Relaxed crystal structures

CaAgSe2 (Fd-3m), relaxed in r2SCAN:
{"group": "Fd-3m", "origin": 2, "cell": {"a": 11.514}, "sites": [["Ag", "16c", 0, 0, 0], ["Ca", "16d", 0.5, 0.5, 0.5], ["Se", "32e", 0.2442, 0.2442, 0.2442]]}

CaAgSe2 (P21/c), relaxed in r2SCAN:
{"group": "P2_1/c", "cell": {"a": 10.268, "b": 4.238, "c": 8.495, "beta": 88.89}, "sites": [["Ca", "4e", 0.2024, 0.1793, 0.3675], ["Ag", "4e", 0.5001, 0.2307, 0.1267], ["Se", "4e", 0.3238, 0.7207, 0.1273], ["Se", "4e", -0.0016, 0.1694, 0.1172]]}

CaAgSe2 (R-3m), relaxed in r2SCAN:
{"group": "R-3m", "cell": {"a": 4.422, "c": 36.499}, "sites": [["Se", "6c", 0, 0, 0.0323], ["Ca", "6c", 0, 0, 0.4039], ["Se", "6c", 0, 0, 0.781], ["Ag", "6c", 0, 0, 0.1442]]}

CaAgSe2 (P1), relaxed in r2SCAN:
{"group": "P1", "cell": {"a": 4.276, "b": 4.281, "c": 123.418, "alpha": 89.9, "beta": 90.19, "gamma": 119.89}, "sites": [["Se", "1a", 0, 0, 0], ["Ca", "1a", 0.3383, 0.653, 0.0125], ["Se", "1a", 0.6827, 0.3114, 0.0262], ["Ca", "1a", 0.0171, -0.0221, 0.0399], ["Se", "1a", 0.3521, 0.6436, 0.0536], ["Ca", "1a", 0.6866, 0.31, 0.0673], ["Se", "1a", 0.0212, -0.0237, 0.0809], ["Ca", "1a", 0.3556, 0.6427, 0.0947], ["Se", "1a", 0.6901, 0.309, 0.1083], ["Ca", "1a", 0.0246, -0.0246, 0.122], ["Se", "1a", 0.3591, 0.6418, 0.1357], ["Ca", "1a", 0.6936, 0.3082, 0.1494], ["Se", "1a", 0.0281, -0.0254, 0.1631], ["Ca", "1a", 0.3626, 0.641, 0.1768], ["Se", "1a", 0.6971, 0.3074, 0.1904], ["Ca", "1a", 0.0316, -0.0262, 0.2042], ["Se", "1a", 0.3662, 0.6403, 0.2178], ["Ca", "1a", 0.7007, 0.3067, 0.2315], ["Se", "1a", 0.0352, -0.0269, 0.2452], ["Ca", "1a", 0.3697, 0.6396, 0.2589], ["Se", "1a", 0.7043, 0.306, 0.2725], ["Ca", "1a", 0.0388, -0.0275, 0.2863], ["Se", "1a", 0.3733, 0.6389, 0.2999], ["Ca", "1a", 0.7079, 0.3054, 0.3136], ["Se", "1a", 0.0424, -0.0281, 0.3273], ["Ca", "1a", 0.377, 0.6384, 0.341], ["Se", "1a", 0.7115, 0.3048, 0.3546], ["Ca", "1a", 0.0461, -0.0287, 0.3684], ["Se", "1a", 0.3807, 0.6378, 0.382], ["Ca", "1a", 0.7153, 0.3043, 0.3957], ["Se", "1a", 0.0498, -0.0292, 0.4094], ["Ca", "1a", 0.3844, 0.6373, 0.4231], ["Se", "1a", 0.719, 0.3037, 0.4367], ["Ca", "1a", 0.0536, -0.0298, 0.4505], ["Se", "1a", 0.3882, 0.6367, 0.4641], ["Ca", "1a", 0.7228, 0.3033, 0.4778], ["Se", "1a", 0.0574, -0.0303, 0.4915], ["Ca", "1a", 0.392, 0.6363, 0.5052], ["Se", "1a", 0.7267, 0.3027, 0.5188], ["Ca", "1a", 0.0613, -0.0307, 0.5326], ["Se", "1a", 0.3959, 0.6357, 0.546], ["Ag", "1a", 0.7301, 0.3014, 0.5548], ["Ag", "1a", 0.0645, 0.9668, 0.5672], ["Se", "1a", 0.7322, 0.301, 0.5771], ["Ag", "1a", 0.3997, 0.6352, 0.5863], ["Ag", "1a", 1.0675, -0.0305, 0.5987], ["Se", "1a", 0.4016, 0.6352, 0.6083], ["Ag", "1a", 0.7358, 0.3008, 0.6178], ["Ag", "1a", 0.0702, 0.9663, 0.6301], ["Se", "1a", 0.7379, 0.3005, 0.6397], ["Ag", "1a", 0.4054, 0.6347, 0.6492], ["Ag", "1a", 1.0733, -0.0309, 0.6616], ["Se", "1a", 0.4074, 0.6347, 0.6711], ["Ag", "1a", 0.7416, 0.3003, 0.6806], ["Ag", "1a", 0.0761, 0.9659, 0.693], ["Se", "1a", 0.7438, 0.3001, 0.7025], ["Ag", "1a", 0.4113, 0.6344, 0.712], ["Ag", "1a", 1.0792, -0.0313, 0.7243], ["Se", "1a", 0.4133, 0.6343, 0.734], ["Ag", "1a", 0.7476, 0.2999, 0.7434], ["Ag", "1a", 0.082, 0.9655, 0.7557], ["Se", "1a", 0.7497, 0.2998, 0.7654], ["Ag", "1a", 0.4172, 0.6341, 0.7748], ["Ag", "1a", 1.0851, -0.0316, 0.787], ["Se", "1a", 0.4196, 0.6346, 0.7968], ["Ag", "1a", 0.7536, 0.2991, 0.8059], ["Ag", "1a", 0.0881, 0.9634, 0.8185], ["Se", "1a", 0.7593, 0.2999, 0.828], ["Ag", "1a", 0.4172, 0.6229, 0.8382], ["Ag", "1a", 0.7287, 0.2766, 0.8506], ["Se", "1a", 0.0646, 0.946, 0.858], ["Se", "1a", -0.0553, 1.1618, 0.8749], ["Se", "1a", 0.772, 0.7158, 0.8883], ["Se", "1a", 0.2362, 0.9319, 0.902], ["Se", "1a", 0.0089, 1.1558, 0.9158], ["Se", "1a", 0.7848, 0.702, 0.9295], ["Se", "1a", 0.2403, 0.9281, 0.9433], ["Se", "1a", 0.0156, 1.1544, 0.9571], ["Se", "1a", 0.7983, 0.693, 0.9708], ["Se", "1a", 0.2515, 0.8893, 0.9842]]}

CaAgSe2 (Cm), relaxed in r2SCAN:
{"group": "Cm", "cell": {"a": 7.42, "b": 4.286, "c": 128.537, "beta": 90.73}, "sites": [["Ag", "2a", 0, 0, 0], ["Ag", "2a", 0.0023, 0, 0.8965], ["Ag", "2a", 0.015, 0, 0.2382], ["Ag", "2a", 0.0514, 0, 0.0947], ["Ag", "2a", 0.092, 0, 0.9513], ["Ag", "2a", 0.4711, 0, 0.3031], ["Ag", "2a", 0.5106, 0, 0.1597], ["Ag", "2a", 0.5457, 0, 0.0163], ["Ag", "2a", 0.5612, 0, 0.2544], ["Ag", "2a", 0.5883, 0, 0.2145], ["Ag", "2a", 0.599, 0, 0.111], ["Ag", "2a", 0.6244, 0, 0.0711], ["Ag", "2a", 0.6365, 0, 0.9677], ["Ag", "2a", 0.6603, 0, 0.9279], ["Ag", "2a", 0.6663, 0, 0.8839], ["Ag", "2a", 0.8917, 0, 0.3267], ["Ag", "2a", 0.9255, 0, 0.2868], ["Ag", "2a", 0.9374, 0, 0.1834], ["Ag", "2a", 0.9631, 0, 0.1434], ["Ag", "2a", 0.9735, 0, 0.0399], ["Ca", "2a", 0.2236, 0, 0.3894], ["Ca", "2a", 0.2411, 0, 0.4682], ["Ca", "2a", 0.2584, 0, 0.547], ["Ca", "2a", 0.2758, 0, 0.6257], ["Ca", "2a", 0.2932, 0, 0.7045], ["Ca", "2a", 0.3106, 0, 0.7833], ["Ca", "2a", 0.328, 0, 0.8621], ["Ca", "2a", 0.5628, 0, 0.4156], ["Ca", "2a", 0.5802, 0, 0.4944], ["Ca", "2a", 0.5976, 0, 0.5732], ["Ca", "2a", 0.6149, 0, 0.652], ["Ca", "2a", 0.6323, 0, 0.7308], ["Ca", "2a", 0.6497, 0, 0.8096], ["Ca", "2a", 0.8837, 0, 0.363], ["Ca", "2a", 0.9019, 0, 0.4419], ["Ca", "2a", 0.9193, 0, 0.5207], ["Ca", "2a", 0.9367, 0, 0.5995], ["Ca", "2a", 0.9541, 0, 0.6783], ["Ca", "2a", 0.9715, 0, 0.7571], ["Ca", "2a", 0.9888, 0, 0.8359], ["Se", "2a", 0.2143, 0, 0.3514], ["Se", "2a", 0.2234, 0, 0.333], ["Se", "2a", 0.2324, 0, 0.4288], ["Se", "2a", 0.2331, 0, 0.2615], ["Se", "2a", 0.2498, 0, 0.5076], ["Se", "2a", 0.2535, 0, 0.2798], ["Se", "2a", 0.2571, 0, 0.2081], ["Se", "2a", 0.2671, 0, 0.5864], ["Se", "2a", 0.2686, 0, 0.1898], ["Se", "2a", 0.2709, 0, 0.1181], ["Se", "2a", 0.2845, 0, 0.6652], ["Se", "2a", 0.2912, 0, 0.1364], ["Se", "2a", 0.2932, 0, 0.0646], ["Se", "2a", 0.3019, 0, 0.744], ["Se", "2a", 0.3047, 0, 0.0464], ["Se", "2a", 0.3083, 0, 0.9746], ["Se", "2a", 0.3193, 0, 0.8228], ["Se", "2a", 0.3282, 0, 0.993], ["Se", "2a", 0.3295, 0, 0.9214], ["Se", "2a", 0.337, 0, 0.9029], ["Se", "2a", 0.5541, 0, 0.3763], ["Se", "2a", 0.5715, 0, 0.4551], ["Se", "2a", 0.5889, 0, 0.5339], ["Se", "2a", 0.6063, 0, 0.6127], ["Se", "2a", 0.6237, 0, 0.6915], ["Se", "2a", 0.641, 0, 0.7702], ["Se", "2a", 0.6584, 0, 0.849], ["Se", "2a", 0.6801, 0, 0.2345], ["Se", "2a", 0.7164, 0, 0.0911], ["Se", "2a", 0.7568, 0, 0.9477], ["Se", "2a", 0.8059, 0, 0.3067], ["Se", "2a", 0.8456, 0, 0.1634], ["Se", "2a", 0.8807, 0, 0.0199], ["Se", "2a", 0.8933, 0, 0.4026], ["Se", "2a", 0.9106, 0, 0.4813], ["Se", "2a", 0.928, 0, 0.5601], ["Se", "2a", 0.9454, 0, 0.6389], ["Se", "2a", 0.9628, 0, 0.7177], ["Se", "2a", 0.9802, 0, 0.7965], ["Se", "2a", 0.9974, 0, 0.8748]]}

CaAgSe2 (P1), relaxed in r2SCAN:
{"group": "P1", "cell": {"a": 4.256, "b": 7.461, "c": 61.082, "alpha": 90.9, "beta": 88.97, "gamma": 89.77}, "sites": [["Se", "1a", 0, 0, 0], ["Se", "1a", 0.501, 0.4985, -0.0003], ["Ca", "1a", 0.006, 0.3277, 0.0251], ["Ca", "1a", 0.505, 0.8275, 0.025], ["Se", "1a", 0.0122, 0.66, 0.0528], ["Se", "1a", 0.5126, 0.1601, 0.0529], ["Ca", "1a", 0.0054, -0.0033, 0.0805], ["Ca", "1a", 0.5053, 0.4967, 0.0805], ["Se", "1a", -0.0007, 0.333, 0.1081], ["Se", "1a", 0.4993, 0.833, 0.1081], ["Ca", "1a", -0.0076, 0.6696, 0.1358], ["Ca", "1a", 0.4924, 0.1696, 0.1358], ["Se", "1a", -0.0145, 0.0062, 0.1634], ["Se", "1a", 0.4855, 0.5062, 0.1634], ["Ca", "1a", -0.0214, 0.3428, 0.1911], ["Ca", "1a", 0.4786, 0.8428, 0.1911], ["Se", "1a", -0.0283, 0.6794, 0.2187], ["Se", "1a", 0.4717, 0.1794, 0.2187], ["Ca", "1a", -0.0352, 0.0161, 0.2464], ["Ca", "1a", 0.4648, 0.516, 0.2464], ["Se", "1a", -0.0421, 0.3527, 0.2741], ["Se", "1a", 0.4579, 0.8527, 0.2741], ["Ca", "1a", -0.049, 0.6893, 0.3017], ["Ca", "1a", 0.451, 0.1892, 0.3017], ["Se", "1a", -0.0559, 0.0258, 0.3294], ["Se", "1a", 0.4441, 0.5259, 0.3294], ["Ca", "1a", -0.0628, 0.3625, 0.357], ["Ca", "1a", 0.4372, 0.8624, 0.357], ["Se", "1a", -0.0697, 0.699, 0.3847], ["Se", "1a", 0.4303, 0.1991, 0.3847], ["Ca", "1a", -0.0766, 0.0358, 0.4123], ["Ca", "1a", 0.4234, 0.5355, 0.4123], ["Se", "1a", -0.0834, 0.372, 0.44], ["Se", "1a", 0.4164, 0.8725, 0.4399], ["Ca", "1a", -0.0904, 0.7094, 0.4676], ["Ca", "1a", 0.4097, 0.2082, 0.4677], ["Se", "1a", -0.0973, 0.0444, 0.4954], ["Se", "1a", 0.4028, 0.5464, 0.4952], ["Ca", "1a", -0.1073, 0.3828, 0.5226], ["Ca", "1a", 0.3994, 0.8814, 0.5233], ["Se", "1a", -0.0892, 0.7131, 0.5507], ["Se", "1a", 0.3816, 0.2205, 0.5495], ["Ag", "1a", 0.8657, 1.0592, 0.5685], ["Ag", "1a", 0.3223, 0.1404, 0.6019], ["Ag", "1a", 0.0593, 0.4391, 0.5781], ["Ag", "1a", 0.412, 0.7704, 0.58], ["Se", "1a", 0.8487, 0.9308, 0.6114], ["Se", "1a", 0.6193, 0.4375, 0.6103], ["Ag", "1a", 0.1571, 0.6449, 0.6224], ["Ag", "1a", 0.6267, 0.5526, 0.6543], ["Ag", "1a", 0.9376, 0.2214, 0.6405], ["Ag", "1a", 0.453, 0.9541, 0.6463], ["Se", "1a", 0.0774, 0.7526, 0.6715], ["Se", "1a", 0.343, 0.2633, 0.6727], ["Ag", "1a", 0.7597, 1.0344, 0.6878], ["Ag", "1a", 0.2473, 0.165, 0.7174], ["Ag", "1a", -0.0921, 0.4643, 0.6968], ["Ag", "1a", 0.4072, 0.7334, 0.7076], ["Se", "1a", 0.8209, 0.9373, 0.7319], ["Se", "1a", 0.5643, 0.4414, 0.7333], ["Ag", "1a", 0.1009, 0.6505, 0.7491], ["Ag", "1a", 0.6013, 0.5532, 0.7785], ["Ag", "1a", 0.9248, 0.2402, 0.7604], ["Ag", "1a", 0.414, 0.9775, 0.7646], ["Se", "1a", 0.0628, 0.7576, 0.7941], ["Se", "1a", 0.3183, 0.2586, 0.7937], ["Ag", "1a", 0.6197, 0.9718, 0.8092], ["Ag", "1a", 0.113, 0.1536, 0.8324], ["Ag", "1a", -0.0991, 0.4938, 0.8197], ["Ag", "1a", 0.4144, 0.6869, 0.8404], ["Se", "1a", 0.9806, 0.8874, 0.8564], ["Se", "1a", 0.5802, 0.366, 0.8529], ["Se", "1a", 0.3136, 0.9705, 0.8868], ["Se", "1a", 0.8707, 0.4505, 0.8853], ["Se", "1a", 0.9636, 0.0699, 0.9145], ["Se", "1a", 0.5085, 0.5679, 0.9118], ["Se", "1a", -0.0201, 0.8342, 0.9412], ["Se", "1a", 0.4729, 0.3461, 0.9402], ["Se", "1a", 0.322, 0.9413, 0.9683], ["Se", "1a", 0.8209, 0.4405, 0.9679]]}

CaAgSe2 (R3m), relaxed in r2SCAN:
{"group": "R3m", "cell": {"a": 4.235, "c": 114.007}, "sites": [["Ag", "3a", 0, 0, 0], ["Ag", "3a", 0, 0, 0.0399], ["Ag", "3a", 0, 0, 0.1199], ["Ag", "3a", 0, 0, 0.416], ["Ag", "3a", 0, 0, 0.6527], ["Ag", "3a", 0, 0, 0.7728], ["Ca", "3a", 0, 0, 0.2049], ["Ca", "3a", 0, 0, 0.2945], ["Ca", "3a", 0, 0, 0.4784], ["Ca", "3a", 0, 0, 0.568], ["Ca", "3a", 0, 0, 0.8417], ["Ca", "3a", 0, 0, 0.9312], ["Se", "3a", 0, 0, 0.0959], ["Se", "3a", 0, 0, 0.1603], ["Se", "3a", 0, 0, 0.2499], ["Se", "3a", 0, 0, 0.3415], ["Se", "3a", 0, 0, 0.3623], ["Se", "3a", 0, 0, 0.5235], ["Se", "3a", 0, 0, 0.6131], ["Se", "3a", 0, 0, 0.7181], ["Se", "3a", 0, 0, 0.7383], ["Se", "3a", 0, 0, 0.7976], ["Se", "3a", 0, 0, 0.8867], ["Se", "3a", 0, 0, 0.9757]]}
